Relaxed structures: Ba3Mg2As4

Films of Ba3Mg2As4 with (010) faces were cut to different thicknesses. Each has the bulk's composition, and bare surfaces. Indices refer to the conventional cell of the ordered crystal (C2/m). The in-plane lattice was held at the bulk's, and all atoms relaxed.

The (010) surface of Ba3Mg2As4 (C2/m), 4.5 Å film, relaxed in r2SCAN (VASP):
18
Lattice="15.9306 0.0427 0 -0.3894 7.3309 0 0 0 15.2683" pbc="T T F"
Ba 7.771 3.687 6.126
Ba 10.53 0.746 6.424
As 4.444 3.43 6.448
As 11.097 3.944 6.448
Ba 5.011 6.627 6.424
Mg 2.484 1.773 6.866
Mg 13.057 5.601 6.866
As 0.032 2.484 7.359
As 15.509 4.889 7.359
As 7.739 1.203 7.91
As 7.803 6.171 7.91
Mg 5.286 1.914 8.403
Mg 10.255 5.46 8.403
As 3.326 0.257 8.82
Ba 13.171 2.983 8.845
Ba 2.37 4.39 8.845
As 12.215 7.117 8.82
Ba 0 0 9.142

The (010) surface of Ba3Mg2As4 (C2/m), 4.5 Å film, relaxed in PBEsol (VASP):
18
Lattice="15.761 -0.0009 0 -0.405 7.2291 0 0 0 15.2683" pbc="T T F"
Ba 7.678 3.614 6.141
As 4.404 3.377 6.429
As 10.952 3.851 6.429
Ba 10.406 0.672 6.47
Ba 4.95 6.557 6.47
Mg 2.443 1.693 6.824
Mg 12.913 5.535 6.824
As -0.017 2.425 7.293
As 15.373 4.803 7.293
As 7.695 1.189 7.976
As 7.661 6.039 7.976
Mg 5.235 1.921 8.444
Mg 10.121 5.307 8.444
As 3.274 0.237 8.839
Ba 13.033 2.942 8.799
Ba 2.323 4.287 8.799
As 12.082 6.991 8.839
Ba 0 0 9.128

The (010) surface of Ba3Mg2As4 (C2/m), 6.8 Å film, relaxed in r2SCAN (VASP):
27
Lattice="15.9306 0.0427 0 -0.3894 7.3309 0 0 0 17.5366" pbc="T T F"
Ba 7.771 3.687 6.291
As 4.577 3.705 6.396
As 10.964 3.669 6.396
Ba 10.223 0.414 6.749
Mg 2.678 2.087 6.724
Mg 12.863 5.287 6.724
Ba 5.318 6.959 6.749
As 0.093 2.542 6.865
As 15.448 4.831 6.865
Ba 0 0 8.768
As 3.383 0.514 8.768
As 7.735 1.588 8.768
Mg 5.271 2.749 8.768
Ba 13.361 2.727 8.768
Ba 2.18 4.647 8.768
Mg 10.27 4.625 8.768
As 7.806 5.785 8.768
As 12.158 6.86 8.768
As 0.093 2.542 10.672
As 15.448 4.831 10.672
Ba 10.223 0.414 10.787
Mg 2.678 2.087 10.813
Mg 12.863 5.287 10.813
Ba 5.318 6.959 10.787
As 4.577 3.705 11.14
As 10.964 3.669 11.14
Ba 7.771 3.687 11.246

The (010) surface of Ba3Mg2As4 (C2/m), 6.8 Å film, relaxed in PBEsol (VASP):
27
Lattice="15.761 -0.0009 0 -0.405 7.2291 0 0 0 17.5366" pbc="T T F"
Ba 7.678 3.614 6.312
As 4.531 3.642 6.382
As 10.825 3.586 6.382
Mg 2.632 2.009 6.704
Mg 12.724 5.219 6.704
Ba 10.112 0.363 6.755
Ba 5.244 6.866 6.755
As 0.048 2.482 6.897
As 15.308 4.746 6.897
Ba 0 0 8.768
As 3.358 0.472 8.768
As 7.692 1.525 8.768
Mg 5.234 2.719 8.768
Ba 13.183 2.701 8.768
Ba 2.173 4.528 8.768
Mg 10.122 4.51 8.768
As 7.664 5.703 8.768
As 11.998 6.756 8.768
As 0.048 2.482 10.639
As 15.308 4.746 10.639
Ba 10.112 0.363 10.782
Mg 2.632 2.009 10.832
Mg 12.724 5.219 10.832
Ba 5.244 6.866 10.782
As 4.531 3.642 11.155
Ba 7.678 3.614 11.224
As 10.825 3.586 11.155

The (010) surface of Ba3Mg2As4 (C2/m), 9.1 Å film, relaxed in r2SCAN (VASP):
36
Lattice="15.9306 0.0427 0 -0.3894 7.3309 0 0 0 19.8049" pbc="T T F"
As 4.574 3.495 6.444
Ba 7.771 3.687 6.36
As 10.967 3.879 6.444
Ba 10.481 0.604 6.624
Mg 2.533 1.968 6.61
Mg 13.008 5.406 6.61
Ba 5.06 6.77 6.624
As 0.01 2.473 6.73
As 15.531 4.901 6.73
As 7.687 1.241 8.433
As 7.854 6.132 8.433
Ba 0 0 8.644
As 3.261 0.295 8.688
Mg 5.043 2.304 8.721
Mg 10.498 5.07 8.721
As 12.28 7.079 8.688
Ba 13.606 3.065 8.906
Ba 1.935 4.309 8.906
Ba 10.095 0.665 10.899
Ba 5.446 6.709 10.899
Mg 2.728 1.383 11.083
As 4.509 3.392 11.117
As 11.032 3.981 11.117
Mg 12.814 5.991 11.083
Ba 7.771 3.687 11.161
As 0.083 2.446 11.372
As 15.458 4.928 11.372
As 7.76 1.214 13.075
As 7.781 6.159 13.075
Mg 5.238 1.719 13.195
Ba 13.22 3.126 13.181
Ba 2.321 4.248 13.181
Mg 10.304 5.655 13.195
Ba 0 0 13.445
As 3.197 0.192 13.361
As 12.344 7.181 13.361

The (010) surface of Ba3Mg2As4 (C2/m), 9.1 Å film, relaxed in PBEsol (VASP):
36
Lattice="15.761 -0.0009 0 -0.405 7.2291 0 0 0 19.8049" pbc="T T F"
As 4.521 3.432 6.426
Ba 7.678 3.614 6.401
As 10.835 3.796 6.426
Mg 2.485 1.885 6.603
Mg 12.871 5.343 6.603
Ba 10.337 0.552 6.665
Ba 5.019 6.676 6.665
As -0.043 2.419 6.766
As 15.399 4.809 6.766
As 7.631 1.227 8.491
As 7.725 6.001 8.491
Ba 0 0 8.694
As 3.231 0.253 8.691
Mg 5.008 2.284 8.723
Mg 10.348 4.945 8.723
As 12.125 6.975 8.691
Ba 13.418 3.02 8.903
Ba 1.938 4.208 8.903
Ba 10.021 0.593 10.902
Ba 5.335 6.635 10.902
Mg 2.67 1.33 11.082
As 4.447 3.361 11.114
Ba 7.678 3.614 11.111
As 10.909 3.867 11.114
Mg 12.686 5.898 11.082
As 0.047 2.387 11.314
As 15.309 4.841 11.314
As 7.721 1.195 13.039
As 7.635 6.033 13.039
Ba 13.102 3.061 13.14
Ba 2.254 4.167 13.14
Mg 5.193 1.729 13.202
Mg 10.163 5.499 13.202
Ba 0 0 13.404
As 3.157 0.182 13.379
As 12.199 7.046 13.379
